Relaxed structures from a DFT study of H at the Σ7 (0001) twist grain boundary in hcp Ru

They can include metastable forms and reference structures, such as a clean host or a free molecule. Learned potentials proposed many of the starting structures, and made any amorphous part.

A bicrystal and its third vector (HRu252), relaxed in r2SCAN:
253
Lattice="12.3917 0 0 -6.1959 10.7316 -0.0002 0 -0.0004 25.8399" pbc="T T T"
Ru 8.26 0.001 1.094
Ru 2.064 3.578 1.094
Ru -4.132 7.155 1.094
Ru 5.592 0.526 1.153
Ru 2.942 1.005 1.153
Ru 0.363 1.549 1.186
Ru 10.048 2.047 1.153
Ru 7.351 2.486 1.185
Ru 4.67 3.121 1.185
Ru -0.604 4.103 1.153
Ru 9.138 4.582 1.153
Ru 6.561 5.126 1.185
Ru 3.852 5.625 1.153
Ru 1.156 6.064 1.185
Ru -1.527 6.699 1.185
Ru 5.593 7.681 1.153
Ru 2.942 8.159 1.153
Ru 0.364 8.703 1.186
Ru -2.343 9.202 1.153
Ru -5.04 9.642 1.186
Ru 4.671 10.274 1.186
Ru 4.129 0.001 3.297
Ru 1.484 0.494 3.253
Ru 11.219 1.041 3.253
Ru 8.563 1.527 3.252
Ru 5.878 2.044 3.253
Ru 3.233 2.552 3.252
Ru 0.59 3.078 3.253
Ru -2.067 3.578 3.297
Ru 7.68 4.071 3.253
Ru 5.024 4.618 3.253
Ru 2.367 5.104 3.253
Ru -0.318 5.622 3.253
Ru -2.963 6.129 3.253
Ru 6.786 6.655 3.252
Ru 4.129 7.155 3.297
Ru 1.484 7.648 3.253
Ru -1.172 8.195 3.253
Ru -3.828 8.681 3.253
Ru 5.878 9.198 3.253
Ru 3.233 9.706 3.253
Ru 0.59 10.232 3.253
Ru 8.259 0 5.36
Ru 5.602 0.508 5.377
Ru 2.953 1.024 5.376
Ru 0.301 1.535 5.388
Ru 10.026 2.048 5.376
Ru 7.37 2.549 5.389
Ru 4.715 3.073 5.389
Ru 2.063 3.578 5.36
Ru -0.594 4.085 5.376
Ru 9.148 4.6 5.377
Ru 6.497 5.111 5.389
Ru 3.831 5.625 5.376
Ru 1.175 6.126 5.389
Ru -1.481 6.65 5.389
Ru 8.26 7.155 5.359
Ru 5.602 7.661 5.376
Ru 2.952 8.178 5.376
Ru 0.301 8.688 5.389
Ru -2.365 9.202 5.376
Ru -5.021 9.703 5.388
Ru 4.714 10.228 5.388
Ru 1.478 0.506 7.525
Ru 11.212 1.03 7.525
Ru 8.555 1.53 7.539
Ru 5.891 2.045 7.529
Ru 3.24 2.557 7.539
Ru 0.589 3.072 7.539
Ru 7.673 4.082 7.528
Ru 5.017 4.607 7.528
Ru 2.361 5.108 7.54
Ru -0.305 5.622 7.528
Ru -2.956 6.132 7.54
Ru 6.786 6.647 7.539
Ru 1.477 7.659 7.528
Ru -1.178 8.184 7.528
Ru -3.834 8.685 7.539
Ru 5.891 9.198 7.525
Ru 3.238 9.709 7.539
Ru 0.589 10.225 7.54
Ru 4.13 0 7.557
Ru -2.067 3.579 7.557
Ru 4.128 7.154 7.557
Ru 8.259 0 9.62
Ru 2.063 3.578 9.62
Ru -4.132 7.155 9.62
Ru 5.603 0.501 9.666
Ru 2.963 1.028 9.66
Ru 0.312 1.54 9.655
Ru 10.017 2.055 9.66
Ru 7.363 2.537 9.665
Ru 4.708 3.086 9.665
Ru -0.593 4.079 9.665
Ru 9.154 4.605 9.666
Ru 6.511 5.111 9.665
Ru 3.824 5.628 9.666
Ru 1.168 6.114 9.665
Ru -1.488 6.662 9.665
Ru 5.601 7.65 9.66
Ru 2.958 8.181 9.664
Ru 0.314 8.689 9.665
Ru -2.37 9.205 9.664
Ru -5.022 9.69 9.654
Ru 4.703 10.235 9.655
Ru 1.533 0.474 11.709
Ru 11.212 1.094 11.709
Ru 5.826 2.031 11.735
Ru 7.717 4.032 11.734
Ru 5.038 4.67 11.734
Ru -0.369 5.609 11.734
Ru 1.521 7.61 11.734
Ru -1.158 8.246 11.734
Ru 5.836 9.166 11.709
Ru 4.131 0 11.824
Ru 8.534 1.531 11.767
Ru 3.252 2.574 11.766
Ru 0.6 3.055 11.766
Ru -2.067 3.58 11.824
Ru 2.337 5.106 11.767
Ru -2.946 6.153 11.767
Ru 6.797 6.628 11.766
Ru 4.128 7.154 11.823
Ru -3.854 8.684 11.766
Ru 3.248 9.725 11.766
Ru 0.603 10.206 11.766
H 0 0.001 12.921
Ru 2.067 3.578 14.017
Ru -4.128 7.153 14.017
Ru 2.065 10.73 14.017
Ru 10.858 0.472 14.132
Ru 1.179 1.091 14.132
Ru 3.857 1.529 14.074
Ru 6.566 2.029 14.106
Ru 9.14 2.573 14.074
Ru -0.6 3.053 14.075
Ru 4.674 4.031 14.106
Ru 7.353 4.668 14.106
Ru -2.338 5.104 14.073
Ru 0.369 5.607 14.106
Ru 2.946 6.151 14.074
Ru 5.594 6.626 14.074
Ru -1.521 7.609 14.107
Ru 1.157 8.244 14.107
Ru 3.853 8.683 14.074
Ru 6.556 9.164 14.131
Ru -3.249 9.724 14.075
Ru -0.604 10.203 14.074
Ru 6.788 0.499 16.175
Ru 9.428 1.027 16.181
Ru -0.313 1.539 16.186
Ru 2.374 2.053 16.181
Ru 5.029 2.535 16.176
Ru 7.683 3.084 16.176
Ru -2.063 3.577 16.221
Ru 0.593 4.077 16.176
Ru 3.237 4.603 16.174
Ru 5.881 5.109 16.176
Ru 8.567 5.626 16.175
Ru -1.168 6.112 16.175
Ru 1.488 6.66 16.175
Ru 4.132 7.154 16.221
Ru 6.79 7.649 16.181
Ru -2.958 8.179 16.176
Ru -0.315 8.687 16.175
Ru 2.37 9.203 16.176
Ru 5.021 9.688 16.186
Ru -4.704 10.233 16.186
Ru -2.064 10.73 16.221
Ru 10.913 0.504 18.316
Ru 1.179 1.028 18.316
Ru 3.836 1.528 18.302
Ru 6.5 2.043 18.312
Ru 9.152 2.555 18.301
Ru -0.59 3.07 18.301
Ru 2.067 3.577 18.284
Ru 4.718 4.081 18.312
Ru 7.374 4.605 18.312
Ru -2.361 5.106 18.3
Ru 0.304 5.62 18.312
Ru 2.956 6.13 18.3
Ru 5.605 6.645 18.301
Ru -4.128 7.153 18.284
Ru -1.477 7.658 18.313
Ru 1.178 8.182 18.313
Ru 3.833 8.683 18.301
Ru 6.5 9.196 18.316
Ru -3.239 9.707 18.301
Ru -0.59 10.223 18.3
Ru 2.066 10.73 18.284
Ru 4.132 -0.001 20.481
Ru 6.789 0.506 20.464
Ru 9.438 1.022 20.465
Ru -0.301 1.533 20.453
Ru 2.365 2.047 20.465
Ru 5.021 2.547 20.452
Ru 7.677 3.072 20.452
Ru -2.064 3.576 20.481
Ru 0.593 4.083 20.465
Ru 3.243 4.599 20.464
Ru 5.895 5.109 20.452
Ru 8.56 5.623 20.464
Ru -1.175 6.125 20.452
Ru 1.481 6.649 20.452
Ru 4.132 7.153 20.481
Ru 6.789 7.66 20.465
Ru -2.953 8.176 20.465
Ru -0.301 8.687 20.452
Ru 2.364 9.201 20.465
Ru 5.02 9.701 20.453
Ru -4.714 10.226 20.453
Ru 8.263 -0.001 22.544
Ru 2.066 3.576 22.543
Ru -4.129 7.154 22.543
Ru 10.907 0.493 22.588
Ru 1.172 1.039 22.588
Ru 3.829 1.525 22.588
Ru 6.513 2.042 22.587
Ru 9.158 2.55 22.588
Ru -0.59 3.077 22.588
Ru 4.711 4.069 22.587
Ru 7.368 4.617 22.587
Ru -2.368 5.102 22.588
Ru 0.317 5.62 22.587
Ru 2.962 6.127 22.588
Ru 5.605 6.653 22.588
Ru -1.485 7.647 22.587
Ru 1.172 8.193 22.587
Ru 3.828 8.679 22.588
Ru 6.513 9.196 22.588
Ru -3.233 9.704 22.588
Ru -0.59 10.23 22.588
Ru 4.132 -0.001 24.747
Ru 6.799 0.525 24.688
Ru 9.45 1.003 24.688
Ru -0.363 1.547 24.654
Ru 2.343 2.046 24.687
Ru 5.041 2.484 24.656
Ru 7.721 3.12 24.655
Ru -2.064 3.576 24.747
Ru 0.603 4.102 24.688
Ru 3.254 4.58 24.687
Ru 5.83 5.124 24.655
Ru 8.539 5.624 24.687
Ru -1.156 6.062 24.655
Ru 1.526 6.697 24.655
Ru 4.132 7.154 24.747
Ru 6.799 7.679 24.687
Ru -2.942 8.157 24.688
Ru -0.365 8.701 24.655
Ru 2.343 9.201 24.687
Ru 5.039 9.64 24.654
Ru -4.671 10.273 24.654

A bicrystal and its third vector (HRu84), relaxed in r2SCAN:
85
Lattice="6.1959 -3.5772 -0.0008 6.1959 3.5772 -0.0037 -0.0095 -0.0104 25.8632" pbc="T T T"
Ru 8.251 -0.007 1.093
Ru 6.548 -2.042 1.188
Ru 3.844 -1.539 1.156
Ru 10.857 -0.471 1.188
Ru 5.587 0.514 1.154
Ru 2.932 0.991 1.152
Ru 7.341 2.473 1.184
Ru 5.013 -2.549 3.254
Ru 9.42 -1.039 3.255
Ru 6.777 -0.513 3.253
Ru 4.119 -0.01 3.298
Ru 1.475 0.482 3.256
Ru 8.553 1.516 3.252
Ru 5.87 2.032 3.255
Ru 6.488 -2.055 5.389
Ru 3.822 -1.541 5.377
Ru 10.9 -0.516 5.389
Ru 8.25 -0.011 5.359
Ru 5.593 0.495 5.377
Ru 2.943 1.011 5.378
Ru 7.361 2.536 5.389
Ru 5.007 -2.559 7.529
Ru 9.426 -1.033 7.542
Ru 6.777 -0.519 7.541
Ru 1.469 0.493 7.529
Ru 8.547 1.518 7.541
Ru 5.882 2.031 7.529
Ru 4.119 -0.012 7.561
Ru 8.25 -0.011 9.624
Ru 6.501 -2.05 9.66
Ru 3.813 -1.537 9.666
Ru 10.89 -0.507 9.661
Ru 5.594 0.486 9.666
Ru 2.952 1.017 9.666
Ru 7.359 2.523 9.661
Ru 5.01 -2.493 11.719
Ru 1.525 0.459 11.719
Ru 5.824 2.001 11.72
Ru 9.435 -1.014 11.776
Ru 6.791 -0.535 11.775
Ru 4.12 -0.011 11.828
Ru 8.526 1.517 11.776
H 6.187 3.569 12.929
Ru 8.253 -0.008 14.036
Ru 7.364 -2.491 14.145
Ru 2.938 -1.011 14.089
Ru 5.583 -0.533 14.089
Ru 10.848 0.461 14.145
Ru 3.848 1.518 14.088
Ru 6.55 2.003 14.146
Ru 5.873 -2.047 16.203
Ru 8.56 -1.534 16.199
Ru 1.483 -0.504 16.204
Ru 4.123 -0.008 16.241
Ru 6.779 0.489 16.199
Ru 9.422 1.019 16.199
Ru 5.014 2.526 16.204
Ru 7.366 -2.556 18.335
Ru 2.947 -1.03 18.323
Ru 5.596 -0.516 18.323
Ru 8.254 -0.008 18.303
Ru 10.904 0.496 18.336
Ru 3.826 1.521 18.323
Ru 6.491 2.035 18.335
Ru 5.885 -2.051 20.476
Ru 8.552 -1.538 20.488
Ru 1.473 -0.513 20.476
Ru 4.123 -0.009 20.506
Ru 6.78 0.499 20.487
Ru 9.43 1.014 20.487
Ru 5.012 2.54 20.475
Ru 7.36 -2.546 22.61
Ru 2.952 -1.036 22.611
Ru 5.598 -0.508 22.61
Ru 8.252 -0.008 22.567
Ru 10.898 0.486 22.61
Ru 3.821 1.518 22.612
Ru 6.504 2.035 22.609
Ru 5.824 -2.036 24.676
Ru 8.533 -1.541 24.709
Ru 1.518 -0.464 24.68
Ru 6.79 0.518 24.713
Ru 9.438 0.993 24.709
Ru 5.031 2.48 24.678
Ru 4.118 -0.01 24.771
